Relaxed structures from a DFT study of gaseous TeH(OSiMe3); name: hydrido(trimethylsiloxo)tellurium

They can include metastable forms and fragments. An ion may have rearranged or come apart. Learned potentials proposed many of the starting structures.

The neutral form of TeH(OSiMe3) (3 C, 10 H, 1 O, 1 Si and 1 Te atoms, singlet), relaxed in ωB97X-D3(BJ):
16
pbc="F F F"
Te -0.833 0.876 2.886
H -1.999 -0.305 2.925
C -0.522 -1.583 0.087
Si -0.033 0.21 -0.1
C -0.473 0.845 -1.795
C 1.793 0.41 0.232
O -0.912 1.148 0.962
H 0.003 -2.204 -0.657
H -1.605 -1.717 -0.063
H -0.263 -1.968 1.086
H 0.067 0.286 -2.577
H -1.553 0.743 -1.985
H -0.21 1.91 -1.894
H 2.098 1.465 0.145
H 2.384 -0.174 -0.492
H 2.058 0.058 1.242

The cation of TeH(OSiMe3) (3 C, 10 H, 1 O, 1 Si and 1 Te atoms, charge +1, doublet), relaxed in ωB97X-D3(BJ):
16
pbc="F F F"
Te -2.147 0.203 2.328
H -1.281 -1.216 2.467
C -0.663 -1.412 -0.781
Si -0.006 0.204 -0.156
C 0.24 1.487 -1.453
C 1.416 0.008 1.016
O -1.312 0.872 0.824
H 0.087 -1.877 -1.442
H -1.581 -1.273 -1.373
H -0.867 -2.136 0.024
H 1.045 1.171 -2.137
H -0.672 1.634 -2.051
H 0.53 2.453 -1.013
H 1.703 0.97 1.467
H 2.291 -0.369 0.461
H 1.217 -0.717 1.821

The anion of TeH(OSiMe3) (3 C, 10 H, 1 O, 1 Si and 1 Te atoms, charge -1, doublet), relaxed in ωB97X-D3(BJ):
16
pbc="F F F"
Te -0.946 -0.55 3.264
H -2.486 -0.44 2.676
C -1.119 -1.005 -0.649
Si 0.019 0.313 0.098
C 0.299 1.586 -1.283
C 1.695 -0.537 0.349
O -0.566 1.025 1.405
H -0.696 -1.432 -1.576
H -2.106 -0.571 -0.887
H -1.278 -1.824 0.073
H 0.702 1.116 -2.198
H -0.649 2.088 -1.543
H 1.009 2.363 -0.953
H 2.437 0.184 0.732
H 2.081 -0.963 -0.595
H 1.603 -1.351 1.086

The neutral form of Te(OSiMe3) (3 C, 9 H, 1 O, 1 Si and 1 Te atoms, doublet), relaxed in ωB97X-D3(BJ):
15
pbc="F F F"
Te 3.004 1.427 0.303
C 0.774 -1.436 -0.659
Si 0.132 0.089 0.203
C -0.499 1.325 -1.044
C -1.189 -0.346 1.441
O 1.367 0.783 1.101
H 1.572 -1.182 -1.374
H -0.035 -1.934 -1.217
H 1.18 -2.158 0.067
H 0.288 1.602 -1.764
H -1.343 0.903 -1.613
H -0.849 2.244 -0.548
H -2.053 -0.815 0.942
H -1.544 0.553 1.968
H -0.804 -1.052 2.194

The cation of Te(OSiMe3) (3 C, 9 H, 1 O, 1 Si and 1 Te atoms, charge +1, triplet), relaxed in ωB97X-D3(BJ):
15
pbc="F F F"
Te 3.018 1.469 0.538
C 0.776 -1.456 -0.683
Si 0.023 0.029 0.124
C -0.52 1.327 -1.078
C -1.173 -0.336 1.475
O 1.381 0.784 0.985
H 1.552 -1.183 -1.417
H -0.004 -2.009 -1.231
H 1.211 -2.145 0.057
H 0.268 1.575 -1.808
H -1.385 0.955 -1.652
H -0.836 2.25 -0.566
H -2.071 -0.814 1.048
H -1.494 0.582 1.99
H -0.746 -1.027 2.217

The anion of Te(OSiMe3) (3 C, 9 H, 1 O, 1 Si and 1 Te atoms, charge -1, singlet), relaxed in ωB97X-D3(BJ):
15
pbc="F F F"
Te -2.287 0.695 -2.449
C -0.371 -1.693 -0.182
Si -0.006 0.147 -0.317
C -0.905 1.019 1.087
C 1.847 0.38 -0.035
O -0.346 0.763 -1.774
H -0.083 -2.088 0.808
H -1.446 -1.874 -0.341
H 0.181 -2.252 -0.956
H -0.615 0.605 2.068
H -1.993 0.91 0.958
H -0.673 2.098 1.08
H 2.159 -0.017 0.947
H 2.424 -0.141 -0.817
H 2.113 1.449 -0.076
